Relaxed crystal structures

PtGaGe (P4/nmm), relaxed in r2SCAN:
{"group": "P4/nmm", "origin": 1, "cell": {"a": 4.228, "c": 5.976}, "sites": [["Ga", "2a", 0, 0, 0], ["Ge", "2b", 0, 0, 0.5], ["Pt", "2c", 0, 0.5, 0.2506]]}

IrGaGe (F-43m), relaxed in PBEsol:
{"group": "F-43m", "cell": {"a": 5.888}, "sites": [["Ir", "4a", 0, 0, 0], ["Ga", "4c", 0.25, 0.25, 0.25], ["Ge", "4d", 0.75, 0.75, 0.75]]}

MgGaGe (P4/nmm), relaxed in r2SCAN:
{"group": "P4/nmm", "origin": 1, "cell": {"a": 4.227, "c": 6.39}, "sites": [["Mg", "2a", 0, 0, 0], ["Ga", "2c", 0, 0.5, 0.6721], ["Ge", "2c", 0, 0.5, 0.2812]]}

SrGa3Ge (I4mm), relaxed in PBEsol:
{"group": "I4mm", "cell": {"a": 4.573, "c": 10.093}, "sites": [["Sr", "2a", 0, 0, 0], ["Ga", "4b", 0, 0.5, 0.2478], ["Ga", "2a", 0, 0, 0.3698], ["Ge", "2a", 0, 0, 0.6186]]}

Ir2GaGe (Fm-3m), relaxed in PBEsol:
{"group": "Fm-3m", "cell": {"a": 6.087}, "sites": [["Ga", "4a", 0, 0, 0], ["Ge", "4b", 0.5, 0.5, 0.5], ["Ir", "8c", 0.25, 0.25, 0.25]]}

Pt3Ga4Ge2 (I4/mmm), relaxed in r2SCAN:
{"group": "I4/mmm", "cell": {"a": 4.235, "c": 17.76}, "sites": [["Pt", "2a", 0, 0, 0], ["Pt", "4e", 0, 0, 0.3336], ["Ga", "8g", 0, 0.5, 0.0829], ["Ge", "4d", 0, 0.5, 0.25]]}
